Relaxed structures: In0.875Ga0.125As/In0.25Al0.75As0.75Sb0.25 on InP(001)

Each layer is strained to the substrate's lattice, and an alloy is one quasirandom cell.

A superlattice of the two layers (Al20As41Ga3In25Sb7), relaxed in r2SCAN:
96
Lattice="8.3226 0 0 0 8.3226 0 0 0 36.2278" pbc="T T T"
Ga 4.187 4.165 0.64
In 4.153 8.318 0.597
In 8.299 4.168 0.845
In 0.017 8.321 0.796
As 2.228 4.154 2.185
As 6.09 4.164 2.219
As 2.141 0.011 2.282
As 6.19 0.001 2.251
In 2.131 2.107 3.849
In 6.195 2.089 3.817
In 2.127 6.219 3.804
In 6.195 6.238 3.81
As 8.321 6.234 5.339
As 8.303 2.088 5.378
As 4.161 6.245 5.427
As 4.184 2.08 5.469
In 4.187 4.184 7.008
In 8.293 4.181 6.958
In 4.182 8.302 7.014
In 8.294 8.302 6.967
As 2.075 0.002 8.534
As 2.067 4.162 8.509
As 6.252 4.259 8.611
As 6.237 8.221 8.635
In 2.1 2.095 10.091
In 6.225 2.094 10.096
In 2.095 6.229 10.09
Ga 6.227 6.223 10.101
As 8.227 6.246 11.529
As 0.004 2.071 11.623
As 4.251 6.155 11.615
As 4.159 2.17 11.71
Ga 4.172 4.183 13.131
In 8.32 4.183 13.13
In 4.182 8.3 13.16
In 8.297 8.295 13.154
As 2.175 4.187 14.607
As 6.152 4.164 14.595
As 2.073 8.303 14.706
As 6.245 8.321 14.754
In 2.087 2.105 16.231
In 6.234 2.137 16.244
In 6.235 6.185 16.244
In 2.085 6.222 16.27
As 4.165 2.109 17.838
As 4.175 6.213 17.841
As 8.316 2.11 17.853
As 8.306 6.212 17.86
Al 4.252 8.317 19.111
Al 0 4.164 19.248
Al 4.153 4.165 19.212
Al 8.221 8.319 19.182
As 2.098 4.173 20.623
As 6.217 4.168 20.581
Sb 2.122 8.307 20.632
As 6.189 8.311 20.621
Al 6.138 2.111 21.959
Al 6.142 6.204 22.004
Al 2.193 2.188 22.076
Al 2.187 6.131 22.131
Sb 8.291 2.031 23.465
As 4.203 2.214 23.483
As 4.205 6.097 23.55
Sb 8.286 6.282 23.553
In 4.234 0.022 24.954
Al 8.197 0.036 25.138
Al 4.192 4.118 25.075
In 8.322 4.115 25.248
Sb 2.019 0.087 26.617
As 6.274 0.106 26.627
As 2.23 4.057 26.628
As 6.111 4.058 26.622
Al 6.228 2.104 28.094
In 6.234 6.227 28.083
Al 2.106 2.172 28.2
In 2.099 6.156 28.199
As 4.204 2.101 29.536
As 8.29 2.13 29.545
As 4.208 6.23 29.715
As 8.285 6.214 29.726
Al 4.255 0.041 30.92
Al 8.223 0.044 30.973
Al 4.197 4.127 30.99
Al 8.292 4.132 31.055
Sb 2.12 0.024 32.432
As 6.193 0.025 32.425
As 2.122 4.139 32.361
As 6.205 4.14 32.419
Al 6.127 2.101 33.824
Al 6.129 6.224 33.786
Al 2.208 2.217 33.894
Al 2.204 6.109 33.85
Sb 8.312 2.107 35.276
As 4.182 6.129 35.322
Sb 8.313 6.22 35.254
As 4.185 2.196 35.351
